Relaxed crystal structures

Li2U3V2O15 (I41/amd), relaxed in r2SCAN:
{"group": "I4_1/amd", "origin": 2, "cell": {"a": 7.36, "c": 24.672}, "sites": [["Li", "8e", 0, 0.25, 0.0307], ["U", "4a", 0, 0.75, 0.125], ["U", "8e", 0, 0.25, 0.2895], ["V", "8e", 0, 0.25, 0.1568], ["O", "4b", 0, 0.25, 0.375], ["O", "8e", 0, 0.25, 0.8017], ["O", "16h", 0, 0.0049, 0.2875], ["O", "16h", 0, 0.059, 0.1178], ["O", "16h", 0, 0.0737, 0.548]]}

ThUO4 (P4/mmm), relaxed in r2SCAN:
{"group": "P4/mmm", "cell": {"a": 3.914, "c": 5.545}, "sites": [["U", "1a", 0, 0, 0], ["Th", "1d", 0.5, 0.5, 0.5], ["O", "4i", 0, 0.5, 0.2458]]}

YUO4 (I41/amd), relaxed in r2SCAN:
{"group": "I4_1/amd", "origin": 2, "cell": {"a": 5.337, "c": 10.655}, "sites": [["U", "4a", 0, 0.75, 0.125], ["Y", "4b", 0, 0.25, 0.375], ["O", "16f", 0.2387, 0, 0]]}

YUO4 (R-3m), relaxed in r2SCAN:
{"group": "R-3m", "cell": {"a": 3.86, "c": 17.882}, "sites": [["Y", "3a", 0, 0, 0], ["U", "3b", 0, 0, 0.5], ["O", "6c", 0, 0, 0.1314], ["O", "6c", 0, 0, 0.3808]]}

YUO4 (Fddd), relaxed in r2SCAN:
{"group": "Fddd", "origin": 2, "cell": {"a": 7.301, "b": 7.936, "c": 10.668}, "sites": [["U", "8a", 0.125, 0.125, 0.125], ["Y", "8b", 0.125, 0.125, 0.625], ["O", "32h", 0.104, 0.8646, 0.9998]]}

RbKU2O6 (Fm-3m), relaxed in r2SCAN:
{"group": "Fm-3m", "cell": {"a": 8.636}, "sites": [["K", "4a", 0, 0, 0], ["Rb", "4b", 0.5, 0.5, 0.5], ["U", "8c", 0.25, 0.25, 0.25], ["O", "24d", 0, 0.25, 0.25]]}

Li4UO5 (I4/m), relaxed in r2SCAN:
{"group": "I4/m", "cell": {"a": 6.691, "c": 4.439}, "sites": [["U", "2a", 0, 0, 0], ["Li", "8h", 0.1853, 0.4194, 0], ["O", "2b", 0, 0, 0.5], ["O", "8h", 0.2887, 0.0869, 0]]}
